Relaxed structures from a DFT study of Ir(C2H5)F5 adsorbed on Al/Ir-terminated IrAl(110)

They can include metastable forms and reference structures, such as a clean host or a free molecule. Learned potentials proposed many of the starting structures, and made any amorphous part.

A slab (Al32C2F5H5Ir33, net moment 1.1 μB), relaxed in rev-vdW-DF2 with the first 32 atoms held:
77
Lattice="10.4141 0 0 -3.4714 9.8185 0 0 0 25" pbc="T T F"
Ir 0.868 1.227 6
Al 3.471 1.227 6
Ir 6.075 1.227 6
Al 8.678 1.227 6
Al 0 3.682 6
Ir 2.603 3.682 6
Al 5.207 3.682 6
Ir 7.81 3.682 6
Ir -0.868 6.136 6
Al 1.736 6.136 6
Ir 4.339 6.136 6
Al 6.943 6.136 6
Al -1.736 8.591 6
Ir 0.868 8.591 6
Al 3.471 8.591 6
Ir 6.075 8.591 6
Al 0 0 8.126
Ir 2.603 0 8.126
Al 5.207 0 8.126
Ir 7.81 0 8.126
Ir -0.868 2.455 8.126
Al 1.736 2.455 8.126
Ir 4.339 2.455 8.126
Al 6.943 2.455 8.126
Al -1.736 4.909 8.126
Ir 0.868 4.909 8.126
Al 3.471 4.909 8.126
Ir 6.075 4.909 8.126
Ir -2.603 7.364 8.126
Al 0 7.364 8.126
Ir 2.603 7.364 8.126
Al 5.207 7.364 8.126
Ir 0.865 1.226 10.188
Ir 6.072 1.23 10.201
Ir 2.586 3.695 10.197
Ir 7.81 3.678 10.207
Ir -0.848 6.122 10.21
Ir 4.339 6.138 10.189
Ir 0.87 8.594 10.206
Ir 6.078 8.588 10.188
Al 3.475 1.232 10.26
Al 8.669 1.218 10.259
Al -0.018 3.685 10.282
Al 5.204 3.679 10.261
Al 6.958 6.125 10.267
Al 1.725 6.155 10.289
Al -1.718 8.578 10.266
Al 3.476 8.601 10.257
Ir -2.588 7.352 12.247
Ir 2.613 0.007 12.254
Ir 9.524 2.415 12.26
Ir 4.317 2.476 12.266
Ir 0.82 4.935 12.29
Ir 6.074 4.896 12.261
Ir 2.634 7.403 12.258
Ir 4.34 9.813 12.276
Al 1.73 2.435 12.448
Al 5.212 0.032 12.529
Al 6.917 2.438 12.525
Al 3.485 4.932 12.463
Al 5.229 7.369 12.512
Al 6.941 9.791 12.498
Al 8.635 4.897 12.794
Al 0.01 7.417 12.865
F 1.167 4.524 14.494
F -1.658 4.84 14.602
F 0.055 7.363 14.602
H -0.535 2.32 15.096
Ir -0.067 5.351 15.835
C 9.526 2.484 16.134
H 8.45 2.708 16.09
H 9.65 1.526 16.668
C -0.103 3.571 16.839
F 1.441 5.859 16.842
H 0.958 3.305 16.962
F -1.322 6.119 17.008
H -0.526 3.808 17.827

A slab (Al32C2F5H5Ir33, net moment 1.1 μB), relaxed in rev-vdW-DF2 with the first 32 atoms held:
77
Lattice="10.4141 0 0 -3.4714 9.8185 0 0 0 25" pbc="T T F"
Ir 0.868 1.227 6
Al 3.471 1.227 6
Ir 6.075 1.227 6
Al 8.678 1.227 6
Al 0 3.682 6
Ir 2.603 3.682 6
Al 5.207 3.682 6
Ir 7.81 3.682 6
Ir -0.868 6.136 6
Al 1.736 6.136 6
Ir 4.339 6.136 6
Al 6.943 6.136 6
Al -1.736 8.591 6
Ir 0.868 8.591 6
Al 3.471 8.591 6
Ir 6.075 8.591 6
Al 0 0 8.126
Ir 2.603 0 8.126
Al 5.207 0 8.126
Ir 7.81 0 8.126
Ir -0.868 2.455 8.126
Al 1.736 2.455 8.126
Ir 4.339 2.455 8.126
Al 6.943 2.455 8.126
Al -1.736 4.909 8.126
Ir 0.868 4.909 8.126
Al 3.471 4.909 8.126
Ir 6.075 4.909 8.126
Ir -2.603 7.364 8.126
Al 0 7.364 8.126
Ir 2.603 7.364 8.126
Al 5.207 7.364 8.126
Ir 0.868 1.231 10.207
Ir 6.094 1.213 10.197
Ir 2.606 3.679 10.2
Ir 7.814 3.683 10.188
Ir -0.872 6.14 10.188
Ir 4.337 6.134 10.206
Ir 0.868 8.589 10.189
Ir 6.054 8.606 10.21
Al 3.474 1.23 10.26
Al 8.696 1.224 10.284
Al 0.009 3.692 10.259
Al 5.203 3.676 10.26
Al 1.731 6.126 10.257
Al 6.926 6.15 10.266
Al -1.75 8.602 10.267
Al 3.482 8.573 10.289
Ir 7.793 7.379 12.247
Ir 2.605 0.013 12.26
Ir 4.36 2.434 12.266
Ir -0.843 2.497 12.258
Ir 0.865 4.915 12.276
Ir 6.066 4.9 12.254
Ir 2.57 7.325 12.256
Ir 4.378 9.794 12.296
Al 6.948 2.473 12.447
Al 1.762 2.472 12.527
Al -1.734 4.939 12.499
Al 3.465 4.877 12.527
Al -0.024 7.359 12.513
Al 1.72 9.797 12.464
Al 0.042 0.017 12.79
Al 5.198 7.31 12.853
F 7.518 0.318 14.506
F 10.346 0.109 14.6
F 5.132 7.351 14.59
H 9.254 2.564 15.119
H 7.582 2.561 15.755
Ir 5.316 9.344 15.835
C 8.643 2.514 16.041
H 8.871 3.424 16.623
C 8.959 1.282 16.866
F 3.835 8.814 16.867
F 6.602 8.572 16.976
H -0.413 1.286 17.224
H 8.284 1.181 17.729

A slab (Al32C2F5H5Ir33, net moment 1.1 μB), relaxed in rev-vdW-DF2 with the first 32 atoms held:
77
Lattice="10.4141 0 0 -3.4714 9.8185 0 0 0 25" pbc="T T F"
Ir 0.868 1.227 6
Al 3.471 1.227 6
Ir 6.075 1.227 6
Al 8.678 1.227 6
Al 0 3.682 6
Ir 2.603 3.682 6
Al 5.207 3.682 6
Ir 7.81 3.682 6
Ir -0.868 6.136 6
Al 1.736 6.136 6
Ir 4.339 6.136 6
Al 6.943 6.136 6
Al -1.736 8.591 6
Ir 0.868 8.591 6
Al 3.471 8.591 6
Ir 6.075 8.591 6
Al 0 0 8.126
Ir 2.603 0 8.126
Al 5.207 0 8.126
Ir 7.81 0 8.126
Ir -0.868 2.455 8.126
Al 1.736 2.455 8.126
Ir 4.339 2.455 8.126
Al 6.943 2.455 8.126
Al -1.736 4.909 8.126
Ir 0.868 4.909 8.126
Al 3.471 4.909 8.126
Ir 6.075 4.909 8.126
Ir -2.603 7.364 8.126
Al 0 7.364 8.126
Ir 2.603 7.364 8.126
Al 5.207 7.364 8.126
Ir 0.871 1.22 10.195
Ir 6.079 1.232 10.193
Ir 2.605 3.684 10.198
Ir 7.803 3.68 10.194
Ir -0.862 6.138 10.21
Ir 4.318 6.15 10.201
Ir 0.889 8.575 10.206
Ir 6.08 8.597 10.191
Al 3.473 1.222 10.259
Al 8.686 1.236 10.254
Al -0.01 3.665 10.256
Al 5.193 3.691 10.271
Al 1.735 6.137 10.297
Al 6.938 6.133 10.257
Al -1.72 8.583 10.272
Al 3.48 8.602 10.273
Ir 0.862 4.848 12.236
Ir 7.844 0.045 12.258
Ir 9.535 2.439 12.276
Ir 4.324 2.453 12.262
Ir 6.046 4.921 12.26
Ir 7.812 7.349 12.255
Ir 2.632 7.384 12.296
Ir -0.841 9.801 12.261
Al 0.027 0 12.53
Al 5.217 0.031 12.472
Al 1.724 2.413 12.52
Al 6.933 2.475 12.532
Al 8.646 4.878 12.492
Al 5.239 7.382 12.459
Al 3.463 4.865 12.794
Al -0.03 7.361 12.807
F 0.1 6.886 14.467
F 2.855 7.661 14.536
F 3.205 4.934 14.58
H 5.33 6.375 15.43
Ir 2.122 6.282 15.762
H 4.845 7.937 16.16
C 5.007 6.867 16.361
F 1.419 4.83 16.747
F 1.29 7.597 16.81
C 3.783 6.206 16.959
H 3.939 5.133 17.148
H 5.846 6.787 17.073
H 3.458 6.697 17.889

A slab (Al32C2F5H5Ir33, net moment 1.1 μB), relaxed in rev-vdW-DF2 with the first 32 atoms held:
77
Lattice="10.4141 0 0 -3.4714 9.8185 0 0 0 25" pbc="T T F"
Ir 0.868 1.227 6
Al 3.471 1.227 6
Ir 6.075 1.227 6
Al 8.678 1.227 6
Al 0 3.682 6
Ir 2.603 3.682 6
Al 5.207 3.682 6
Ir 7.81 3.682 6
Ir -0.868 6.136 6
Al 1.736 6.136 6
Ir 4.339 6.136 6
Al 6.943 6.136 6
Al -1.736 8.591 6
Ir 0.868 8.591 6
Al 3.471 8.591 6
Ir 6.075 8.591 6
Al 0 0 8.126
Ir 2.603 0 8.126
Al 5.207 0 8.126
Ir 7.81 0 8.126
Ir -0.868 2.455 8.126
Al 1.736 2.455 8.126
Ir 4.339 2.455 8.126
Al 6.943 2.455 8.126
Al -1.736 4.909 8.126
Ir 0.868 4.909 8.126
Al 3.471 4.909 8.126
Ir 6.075 4.909 8.126
Ir -2.603 7.364 8.126
Al 0 7.364 8.126
Ir 2.603 7.364 8.126
Al 5.207 7.364 8.126
Ir 0.865 1.23 10.2
Ir 6.072 1.227 10.188
Ir 2.603 3.678 10.207
Ir 7.792 3.696 10.197
Ir -0.868 6.138 10.189
Ir 4.36 6.121 10.21
Ir 0.872 8.588 10.188
Ir 6.077 8.594 10.207
Al 3.462 1.218 10.259
Al 8.682 1.233 10.26
Al -0.003 3.679 10.26
Al 5.189 3.685 10.284
Al 1.75 6.125 10.267
Al 6.932 6.155 10.289
Al -1.731 8.601 10.257
Al 3.488 8.578 10.266
Ir 2.621 7.349 12.247
Ir 7.819 0.009 12.254
Ir 4.315 2.412 12.259
Ir 9.525 2.475 12.266
Ir 0.866 4.896 12.26
Ir 6.035 4.933 12.296
Ir -2.57 7.403 12.257
Ir -0.865 9.812 12.276
Al 6.937 2.436 12.446
Al 0.006 0.032 12.527
Al 1.709 2.437 12.527
Al -1.72 4.931 12.464
Al 0.024 7.369 12.513
Al 1.734 9.788 12.498
Al 3.429 4.892 12.791
Al 5.216 7.418 12.854
F 6.367 4.59 14.506
F 3.539 4.801 14.601
F 5.284 7.377 14.59
H 4.65 2.341 15.118
H 6.318 2.352 15.768
Ir 5.099 5.383 15.836
C 5.254 2.394 16.045
H 5.026 1.484 16.627
C 4.925 3.626 16.866
F 6.582 5.909 16.868
F 3.815 6.157 16.977
H 3.88 3.618 17.214
H 5.592 3.731 17.736

A slab (Al32C2F5H5Ir33, net moment 1.1 μB), relaxed in rev-vdW-DF2 with the first 32 atoms held:
77
Lattice="10.4141 0 0 -3.4714 9.8185 0 0 0 25" pbc="T T F"
Ir 0.868 1.227 6
Al 3.471 1.227 6
Ir 6.075 1.227 6
Al 8.678 1.227 6
Al 0 3.682 6
Ir 2.603 3.682 6
Al 5.207 3.682 6
Ir 7.81 3.682 6
Ir -0.868 6.136 6
Al 1.736 6.136 6
Ir 4.339 6.136 6
Al 6.943 6.136 6
Al -1.736 8.591 6
Ir 0.868 8.591 6
Al 3.471 8.591 6
Ir 6.075 8.591 6
Al 0 0 8.126
Ir 2.603 0 8.126
Al 5.207 0 8.126
Ir 7.81 0 8.126
Ir -0.868 2.455 8.126
Al 1.736 2.455 8.126
Ir 4.339 2.455 8.126
Al 6.943 2.455 8.126
Al -1.736 4.909 8.126
Ir 0.868 4.909 8.126
Al 3.471 4.909 8.126
Ir 6.075 4.909 8.126
Ir -2.603 7.364 8.126
Al 0 7.364 8.126
Ir 2.603 7.364 8.126
Al 5.207 7.364 8.126
Ir 0.868 1.233 10.21
Ir 6.066 1.228 10.195
Ir 2.581 3.696 10.206
Ir 7.812 3.684 10.198
Ir -0.849 6.121 10.201
Ir 4.342 6.142 10.193
Ir 0.871 8.598 10.191
Ir 6.076 8.583 10.194
Al 3.458 1.24 10.272
Al 8.666 1.212 10.256
Al 0.001 3.681 10.297
Al 5.201 3.681 10.259
Al 1.743 6.148 10.273
Al 6.955 6.126 10.271
Al -1.737 8.586 10.257
Al 3.477 8.601 10.254
Ir 9.492 2.426 12.235
Ir 4.313 2.474 12.261
Ir 0.878 4.942 12.297
Ir 6.078 4.894 12.261
Ir -2.583 7.34 12.26
Ir 2.634 7.411 12.258
Ir -0.883 9.815 12.256
Ir 4.328 9.803 12.276
Al 5.198 0.026 12.53
Al 6.907 2.43 12.519
Al 3.497 4.929 12.473
Al 0.006 7.401 12.458
Al 5.229 7.362 12.532
Al 6.924 9.777 12.494
Al 1.742 2.425 12.812
Al 8.639 4.885 12.787
F 1.259 2.398 14.474
F 1.05 5.255 14.539
F -1.631 4.656 14.573
H -1.04 7.134 15.421
Ir -0.001 4.097 15.763
H 0.597 7.231 16.14
C -0.459 7.009 16.349
F 9.283 2.943 16.744
F 1.515 3.764 16.817
C -0.645 5.633 16.956
H -0.824 7.77 17.06
H -1.703 5.405 17.154
H -0.064 5.506 17.882
